Relaxed crystal structures

In2TeS4 (Pnna), relaxed in r2SCAN+rVV10:
{"group": "Pnna", "cell": {"a": 14.934, "b": 11.781, "c": 4.968}, "sites": [["In", "4c", 0.25, 0, 0.1842], ["In", "4d", 0.7145, 0.25, 0.25], ["Te", "4d", 0.4285, 0.25, 0.25], ["S", "8e", 0.1296, 0.1099, 0.9931], ["S", "8e", 0.1662, 0.6278, 0.9829]]}
